Relaxed point defects in Ga2O3 (C2/m)

Each is one defect in a periodic cell, named by the atoms that it adds and removes. Nearby atoms may have rearranged, and its site needn't be the most stable one. Unless it was free, the lattice is the bulk crystal's, which may come from another functional.

Ir in place of one Ga atom (Ga31IrO48), loosely relaxed in r2SCAN:
80
Lattice="7.5167 1.5195 -5.6365 -6.1286 7.5976 -0.0029 4.7404 7.5976 5.6423" pbc="T T T"
O 3.41 6.063 -5.293
Ga 5.312 3.027 -4.592
Ga 5.312 6.039 -4.59
O 7.219 3.039 -4.257
O 1.085 7.595 -4.257
Ga 8.228 4.553 -3.973
Ga 2.089 6.079 -3.978
Ga 2.081 9.115 -3.966
O 4.951 1.51 -3.433
O 4.943 4.536 -3.428
O 4.926 7.519 -3.42
O 2.563 3.049 -2.215
O 2.551 6.081 -2.201
O 8.723 7.584 -2.183
O 2.566 9.109 -2.2
O 2.571 12.154 -2.202
Ga 5.435 4.553 -1.661
Ga -0.696 6.07 -1.67
Ga 5.436 7.59 -1.662
Ga -0.694 9.117 -1.669
Ga 5.433 10.63 -1.67
O 0.295 4.553 -1.376
O 6.433 6.07 -1.366
O 6.427 9.112 -1.375
O 0.305 10.632 -1.378
O 6.425 12.153 -1.375
O 0.281 7.594 -1.346
Ga 2.183 1.536 -1.073
Ga 2.204 4.562 -1.045
Ga 8.339 6.073 -1.035
Ga 2.202 7.595 -1.035
Ga 8.337 9.115 -1.048
Ga 2.214 10.634 -1.047
O 4.099 4.569 -0.357
O -2.052 6.009 -0.373
O 4.098 7.599 -0.355
O -2.051 9.181 -0.377
O 4.102 10.634 -0.356
O 10.223 9.113 -0.344
O 4.097 13.669 -0.347
O 2.027 3.05 0.341
O -4.153 7.597 0.309
O 2.043 6.075 0.352
O 8.166 7.596 0.358
O 2.045 9.124 0.351
O 8.163 10.628 0.357
O 2.04 12.154 0.352
Ga 3.931 6.091 1.041
Ir -2.217 7.592 0.974
Ga 3.931 9.122 1.041
Ga -2.201 10.674 1.035
Ga 3.925 12.154 1.042
Ga 3.922 15.189 1.043
O -0.29 4.552 1.382
O 5.837 6.084 1.381
O 5.835 9.118 1.379
O -0.287 10.64 1.368
O 5.828 12.159 1.376
O -0.222 7.597 1.458
Ga 0.729 6.057 1.681
Ga 6.838 7.603 1.667
Ga 0.73 9.137 1.679
Ga 6.826 10.642 1.656
Ga 0.706 12.161 1.657
O 3.559 4.578 2.201
O 3.562 7.605 2.199
O -2.589 9.192 2.207
O 3.561 10.638 2.202
O 3.558 13.673 2.205
O 1.176 12.146 3.429
O 1.187 15.194 3.437
O 1.204 9.127 3.452
Ga 4.027 7.595 3.974
Ga 4.028 10.638 3.977
Ga -2.098 12.147 3.971
O 5.023 9.118 4.256
O -1.106 13.671 4.255
Ga 0.811 10.633 4.602
Ga 0.795 13.658 4.574
O 2.704 10.628 5.294

Ir in place of one Ga atom (Ga31IrO48, charge +2, atomic moments summing to 1.9 μB), loosely relaxed in r2SCAN:
80
Lattice="7.5167 1.5195 -5.6365 -6.1286 7.5976 -0.0029 4.7404 7.5976 5.6423" pbc="T T T"
O 3.432 6.104 -5.29
Ga 5.292 3.018 -4.601
Ga 5.322 5.992 -4.62
O 7.205 3.036 -4.277
O 1.074 7.591 -4.26
Ga 8.212 4.547 -3.978
Ga 2.081 6.075 -3.99
Ga 2.018 9.113 -3.934
O 4.927 1.505 -3.437
O 4.938 4.539 -3.438
O 5.024 7.59 -3.439
O 2.588 3.057 -2.213
O 2.576 6.097 -2.218
O 8.688 7.596 -2.198
O 2.593 9.116 -2.204
O 2.583 12.141 -2.216
Ga 5.426 4.544 -1.668
Ga -0.672 6.07 -1.695
Ga -0.688 9.109 -1.692
Ga 5.448 7.59 -1.591
Ga 5.438 10.639 -1.591
O 0.299 4.551 -1.369
O 6.426 6.063 -1.396
O 6.435 9.117 -1.421
O 0.292 10.623 -1.379
O 6.419 12.166 -1.395
O 0.284 7.595 -1.33
Ga 2.167 1.569 -1.095
Ga 2.212 4.577 -1.062
Ga 8.334 6.065 -1.042
Ga 2.212 7.599 -1.047
Ga 8.335 9.11 -1.03
Ga 2.203 10.639 -1.043
O 4.092 4.572 -0.358
O -2.026 6.058 -0.334
O 4.092 7.602 -0.342
O -2.03 9.134 -0.329
O 10.209 9.112 -0.346
O 4.086 10.626 -0.341
O 4.08 13.672 -0.348
O 2.038 6.082 0.343
O 2.035 9.109 0.343
O 8.152 10.641 0.343
O 2.03 12.15 0.342
O 2.046 3.013 0.355
O -4.066 7.596 0.417
O 8.151 7.593 0.354
Ir -2.179 7.595 0.989
Ga -2.199 10.72 1.028
Ga 3.907 15.185 1.032
Ga 3.932 6.097 1.052
Ga 3.929 9.12 1.063
Ga 3.911 12.152 1.05
O -0.298 4.554 1.366
O 5.835 6.09 1.397
O -0.282 7.596 1.368
O 5.841 9.117 1.38
O -0.303 10.644 1.373
O 5.823 12.159 1.372
Ga 0.757 6.023 1.672
Ga 6.844 7.603 1.687
Ga 0.754 9.174 1.666
Ga 6.826 10.646 1.657
Ga 0.705 12.168 1.65
O 3.542 4.579 2.209
O 3.544 7.602 2.205
O -2.497 9.117 2.199
O 3.546 10.634 2.205
O 3.537 13.675 2.205
O 1.17 9.101 3.431
O 1.191 12.14 3.425
O 1.176 15.197 3.483
Ga 4.014 7.6 3.975
Ga 4.035 10.633 3.97
Ga -2.111 12.164 3.98
O 5.026 9.111 4.275
O -1.11 13.683 4.283
Ga 0.778 13.628 4.541
Ga 0.811 10.622 4.582
O 2.696 10.623 5.274

Ir in place of one Ga atom (Ga31IrO48, charge +4), loosely relaxed in r2SCAN:
80
Lattice="7.5167 1.5195 -5.6365 -6.1286 7.5976 -0.0029 4.7404 7.5976 5.6423" pbc="T T T"
O 3.437 6.139 -5.288
Ga 5.271 3.027 -4.612
Ga 5.321 5.985 -4.631
O 7.19 3.047 -4.29
O 1.055 7.6 -4.25
Ga 8.202 4.555 -3.982
Ga 2.079 6.089 -3.99
Ga 1.977 9.125 -3.914
O 4.915 1.512 -3.437
O 4.93 4.549 -3.444
O 5.036 7.622 -3.442
O 2.598 3.072 -2.22
O 2.583 6.118 -2.222
O 8.675 7.608 -2.205
O 2.592 9.129 -2.204
O 2.58 12.145 -2.222
Ga 5.411 4.55 -1.672
Ga -0.667 6.078 -1.699
Ga -0.696 9.118 -1.697
Ga 5.451 7.593 -1.564
Ga 5.434 10.65 -1.566
O 0.304 4.56 -1.375
O 6.421 6.064 -1.402
O 6.437 9.126 -1.447
O 0.285 10.63 -1.381
O 6.412 12.18 -1.389
O 0.28 7.606 -1.298
Ga 2.147 1.602 -1.116
Ga 2.217 4.597 -1.072
Ga 8.325 6.073 -1.04
Ga 2.224 7.61 -1.042
Ga 8.334 9.118 -1.027
Ga 2.197 10.649 -1.036
O 4.083 4.58 -0.356
O -2.017 6.087 -0.313
O 4.093 7.614 -0.333
O -2.025 9.114 -0.301
O 10.198 9.122 -0.345
O 4.077 10.635 -0.335
O 4.065 13.682 -0.347
O 2.037 6.093 0.336
O 2.031 9.114 0.336
O 8.14 10.656 0.328
O 2.019 12.155 0.335
O 2.047 2.993 0.356
O 8.134 7.603 0.351
O -4.036 7.594 0.469
Ir -2.193 7.601 0.998
Ga -2.208 10.745 1.029
Ga 3.893 12.165 1.047
Ga 3.887 15.195 1.019
Ga 3.928 6.11 1.058
Ga 3.923 9.128 1.068
O -0.324 7.605 1.323
O -0.303 4.568 1.352
O 5.828 6.101 1.413
O 5.84 9.129 1.381
O -0.32 10.646 1.372
O 5.815 12.174 1.362
Ga 6.826 10.661 1.65
Ga 0.696 12.174 1.638
Ga 0.774 6.019 1.666
Ga 6.84 7.614 1.695
Ga 0.763 9.197 1.657
O 3.524 4.59 2.211
O 3.532 7.614 2.208
O -2.506 9.101 2.201
O 3.541 10.646 2.204
O 3.526 13.689 2.208
O 1.16 9.101 3.418
O 1.191 12.146 3.415
O 1.17 15.21 3.511
Ga 4.001 7.609 3.977
Ga 4.026 10.646 3.97
Ga -2.129 12.177 3.982
O 5.017 9.12 4.283
O -1.12 13.693 4.298
Ga 0.758 13.619 4.523
Ga 0.81 10.626 4.571
O 2.684 10.634 5.265

Ir in place of one Ga atom (Ga31IrO48, charge -2), loosely relaxed in r2SCAN:
80
Lattice="7.5167 1.5195 -5.6365 -6.1286 7.5976 -0.0029 4.7404 7.5976 5.6423" pbc="T T T"
O 3.431 6.101 -5.307
Ga 5.347 6.041 -4.579
Ga 5.058 2.995 -4.542
O 0.998 7.617 -4.287
Ir 1.963 9.714 -4.27
Ga 2.069 6.204 -4.02
O 5.041 7.584 -3.452
O 4.501 1.343 -3.45
O 6.457 2.832 -3.384
O 4.7 4.647 -3.401
O 8.73 7.593 -2.267
O 2.493 9.236 -2.307
O 2.469 3.044 -2.232
O 2.544 6.136 -2.235
O 2.663 12.202 -2.148
Ga -0.549 9.255 -1.919
Ga 5.516 4.525 -1.747
Ga -0.664 6.119 -1.682
Ga 5.451 7.574 -1.672
Ga 5.424 10.636 -1.695
O 0.326 4.586 -1.35
O 6.473 6.069 -1.429
O 0.303 7.668 -1.439
O 6.43 9.113 -1.404
O 6.41 12.155 -1.355
Ga 2.209 7.683 -1.157
Ga 2.273 4.609 -1.073
Ga 8.369 6.092 -1.061
Ga 8.336 9.099 -1.125
Ga 2.214 10.672 -1.06
Ga 2.362 1.523 -1.043
O 0.292 10.702 -0.987
O -1.9 9.175 -0.454
O 4.174 4.642 -0.409
O -1.962 6.027 -0.359
O 4.101 7.63 -0.388
O 10.16 9.132 -0.362
O 4.099 13.677 -0.358
O 4.126 10.623 -0.335
O 2.198 3.158 0.275
O 2.069 6.114 0.336
O -3.92 7.592 0.278
O 8.143 7.557 0.257
O 8.065 10.66 0.294
O 2.087 9.11 0.363
O 2.096 12.14 0.412
Ga -2.094 10.66 0.942
Ga 3.956 6.095 1.021
Ga -2.148 7.594 1.017
Ga 3.949 9.114 1.053
Ga 3.942 12.151 1.086
Ga 3.908 15.179 1.052
O 5.877 6.102 1.338
O -0.244 7.544 1.337
O -0.223 4.383 1.397
O 5.855 9.107 1.361
O 5.834 12.218 1.383
O -0.271 10.644 1.529
Ga 0.707 5.97 1.602
Ga 6.91 7.619 1.647
Ga 0.71 9.093 1.616
Ga 6.769 10.673 1.643
Ga 0.921 2.847 1.669
Ga 0.726 12.176 1.662
O 3.616 4.57 2.172
O 3.655 7.613 2.247
O -2.446 9.136 2.15
O 3.504 13.644 2.221
O 3.697 10.593 2.302
O 1.18 9.12 3.404
O 1.199 12.168 3.441
O 1.08 15.176 3.431
Ga 4.058 7.573 4.05
Ga -2.103 12.147 3.959
Ga 4.114 10.619 4.107
O -1.085 13.646 4.263
Ga 0.808 10.654 4.561
Ga 0.836 13.679 4.629
O 5.03 9.048 4.694
O 2.695 10.594 5.329

Ir in place of one Ga atom (Ga31IrO48, charge -1, atomic moments summing to 0.9 μB), loosely relaxed in r2SCAN:
80
Lattice="7.5167 1.5195 -5.6365 -6.1286 7.5976 -0.0029 4.7404 7.5976 5.6423" pbc="T T T"
O 3.437 6.104 -5.296
Ga 5.057 3.001 -4.554
Ga 5.347 6.044 -4.583
O 0.997 7.635 -4.288
Ir 2.036 9.705 -4.274
Ga 2.058 6.206 -4.022
O 6.526 2.642 -3.493
O 5.054 7.583 -3.455
O 4.487 1.377 -3.433
O 4.801 4.6 -3.404
O 8.721 7.589 -2.257
O 2.537 9.234 -2.311
O 2.478 3.057 -2.23
O 2.563 6.126 -2.242
O 2.641 12.196 -2.149
Ga -0.565 9.224 -1.9
Ga 5.476 4.568 -1.691
Ga -0.662 6.111 -1.685
Ga 5.446 7.592 -1.671
Ga 5.422 10.645 -1.691
O 6.463 6.087 -1.407
O 0.316 7.655 -1.439
O 6.424 9.124 -1.395
O 6.411 12.162 -1.364
O 0.322 4.578 -1.346
Ga 2.219 7.669 -1.155
Ga 2.382 1.529 -1.076
Ga 2.256 4.612 -1.071
Ga 8.327 9.101 -1.12
O 0.288 10.707 -1.096
Ga 8.358 6.095 -1.049
Ga 2.218 10.667 -1.049
O 0.302 1.441 -0.92
O 4.144 4.633 -0.385
O -1.968 6.034 -0.367
O 4.096 7.631 -0.384
O 10.159 9.133 -0.357
O -1.902 9.157 -0.443
O 4.089 13.68 -0.356
O 4.123 10.633 -0.333
O 2.182 3.126 0.284
O 2.064 6.109 0.333
O -3.908 7.6 0.296
O 8.14 7.57 0.273
O 2.08 9.121 0.34
O 8.061 10.667 0.298
O 2.082 12.144 0.403
Ga 3.941 6.097 1.038
Ga -2.116 7.592 1.013
Ga 3.946 9.12 1.049
Ga -2.104 10.656 0.964
Ga 3.935 12.16 1.084
Ga 3.893 15.19 1.054
O 5.86 6.099 1.347
O -0.233 7.557 1.339
O -0.223 4.401 1.387
O 5.844 9.112 1.385
O 5.827 12.225 1.383
O -0.268 10.643 1.485
Ga 0.712 5.988 1.612
Ga 6.89 7.618 1.645
Ga 0.723 9.102 1.62
Ga 6.76 10.678 1.643
Ga 0.923 2.916 1.68
Ga 0.716 12.178 1.663
O 3.6 4.567 2.183
O 3.638 7.619 2.248
O -2.471 9.131 2.152
O 3.505 13.659 2.22
O 3.691 10.595 2.299
O 1.181 9.121 3.407
O 1.201 12.16 3.437
O 1.082 15.174 3.432
Ga 4.052 7.573 4.045
Ga -2.106 12.154 3.968
Ga 4.107 10.612 4.102
O -1.081 13.652 4.275
Ga 0.805 10.649 4.562
Ga 0.849 13.665 4.608
O 2.698 10.591 5.331

Ir in place of one Ga atom (Ga31IrO48, charge +1, atomic moments summing to 0.9 μB), loosely relaxed in r2SCAN:
80
Lattice="7.5167 1.5195 -5.6365 -6.1286 7.5976 -0.0029 4.7404 7.5976 5.6423" pbc="T T T"
O 3.42 6.081 -5.296
Ga 5.303 3.023 -4.594
Ga 5.315 6.019 -4.597
O 7.214 3.035 -4.267
O 1.082 7.594 -4.261
Ga 8.223 4.55 -3.975
Ga 2.089 6.078 -3.984
Ga 2.057 9.113 -3.953
O 4.94 1.507 -3.436
O 4.937 4.537 -3.431
O 4.968 7.556 -3.43
O 2.573 3.054 -2.212
O 2.562 6.088 -2.208
O 8.707 7.591 -2.19
O 2.58 9.113 -2.202
O 2.583 12.146 -2.208
Ga 5.431 4.55 -1.664
Ga -0.686 6.074 -1.686
Ga -0.691 9.116 -1.682
Ga 5.438 7.587 -1.639
Ga 5.437 10.633 -1.633
O 0.293 4.556 -1.373
O 6.43 6.066 -1.377
O 6.43 9.112 -1.395
O 0.3 10.629 -1.379
O 6.422 12.159 -1.39
O 0.283 7.596 -1.341
Ga 2.176 1.555 -1.081
Ga 2.205 4.572 -1.051
Ga 8.336 6.069 -1.038
Ga 2.207 7.597 -1.039
Ga 8.335 9.111 -1.035
Ga 2.209 10.635 -1.044
O 4.096 4.567 -0.354
O -2.038 9.155 -0.354
O -2.033 6.052 -0.344
O 4.098 7.598 -0.349
O 10.218 9.115 -0.344
O 4.096 10.631 -0.349
O 4.09 13.67 -0.347
O 2.034 3.035 0.346
O 2.037 6.081 0.349
O 2.04 9.115 0.347
O 8.158 10.636 0.35
O 2.036 12.15 0.345
O -4.088 7.599 0.366
O 8.159 7.595 0.357
Ga 3.932 6.096 1.046
Ir -2.198 7.599 0.99
Ga 3.932 9.121 1.049
Ga -2.203 10.694 1.029
Ga 3.92 12.154 1.045
Ga 3.916 15.187 1.037
O -0.293 4.55 1.374
O 5.837 6.085 1.391
O -0.268 7.592 1.406
O 5.838 9.117 1.385
O -0.297 10.64 1.371
O 5.827 12.161 1.373
Ga 0.735 6.04 1.678
Ga 6.842 7.601 1.678
Ga 0.735 9.148 1.668
Ga 6.826 10.645 1.657
Ga 0.706 12.161 1.653
O 3.55 4.576 2.202
O 3.55 7.605 2.201
O -2.539 9.138 2.198
O 3.554 10.636 2.202
O 3.544 13.674 2.203
O 1.184 9.111 3.439
O 1.188 12.143 3.428
O 1.177 15.194 3.463
Ga 4.019 7.599 3.973
Ga 4.029 10.638 3.973
Ga -2.107 12.155 3.974
O 5.025 9.116 4.266
O -1.107 13.678 4.267
Ga 0.81 10.625 4.594
Ga 0.784 13.639 4.558
O 2.701 10.634 5.289

Ir in place of one Ga atom (Ga31IrO48, charge +3, atomic moments summing to 1 μB), loosely relaxed in r2SCAN:
80
Lattice="7.5167 1.5195 -5.6365 -6.1286 7.5976 -0.0029 4.7404 7.5976 5.6423" pbc="T T T"
O 3.439 6.117 -5.29
Ga 5.286 3.014 -4.607
Ga 5.322 5.985 -4.626
O 7.201 3.034 -4.282
O 1.069 7.587 -4.257
Ga 8.207 4.546 -3.982
Ga 2.084 6.073 -3.99
Ga 2.002 9.11 -3.927
O 4.923 1.502 -3.438
O 4.937 4.539 -3.442
O 5.024 7.608 -3.436
O 2.595 3.058 -2.213
O 2.583 6.101 -2.22
O 8.684 7.596 -2.199
O 2.594 9.118 -2.206
O 2.583 12.139 -2.22
Ga 5.42 4.542 -1.671
Ga -0.664 6.07 -1.698
Ga -0.689 9.11 -1.697
Ga 5.455 7.588 -1.576
Ga 5.446 10.643 -1.568
O 0.302 4.552 -1.368
O 6.426 6.059 -1.391
O 6.443 9.117 -1.431
O 0.292 10.623 -1.382
O 6.422 12.172 -1.396
O 0.286 7.598 -1.312
Ga 2.158 1.578 -1.101
Ga 2.214 4.582 -1.066
Ga 8.336 6.062 -1.041
Ga 2.222 7.599 -1.047
Ga 8.343 9.109 -1.03
Ga 2.205 10.64 -1.042
O 4.091 4.572 -0.358
O -2.018 6.083 -0.322
O 4.097 7.603 -0.339
O -2.028 9.115 -0.323
O 10.207 9.11 -0.346
O 4.086 10.626 -0.337
O 4.078 13.671 -0.346
O 2.04 6.084 0.34
O 2.037 9.108 0.337
O 8.149 10.643 0.335
O 2.028 12.146 0.339
O 2.051 3.004 0.358
O -4.053 7.597 0.435
O 8.146 7.592 0.351
Ir -2.182 7.601 1.007
Ga -2.201 10.727 1.023
Ga 3.901 15.183 1.028
Ga 3.93 6.097 1.054
Ga 3.927 9.119 1.064
Ga 3.908 12.155 1.05
O -0.294 7.593 1.342
O -0.303 4.555 1.366
O 5.834 6.093 1.401
O 5.845 9.118 1.373
O -0.309 10.641 1.367
O 5.823 12.159 1.367
Ga 0.703 12.166 1.643
Ga 0.771 6.01 1.671
Ga 6.848 7.604 1.691
Ga 0.763 9.184 1.659
Ga 6.832 10.649 1.658
O 3.538 4.578 2.209
O 3.545 7.603 2.205
O -2.499 9.096 2.207
O 3.547 10.634 2.206
O 3.533 13.676 2.207
O 1.166 9.096 3.422
O 1.193 12.138 3.419
O 1.169 15.196 3.495
Ga 4.01 7.601 3.976
Ga 4.035 10.636 3.973
Ga -2.119 12.167 3.981
O 5.023 9.111 4.277
O -1.113 13.683 4.288
Ga 0.769 13.618 4.532
Ga 0.815 10.619 4.578
O 2.693 10.624 5.27
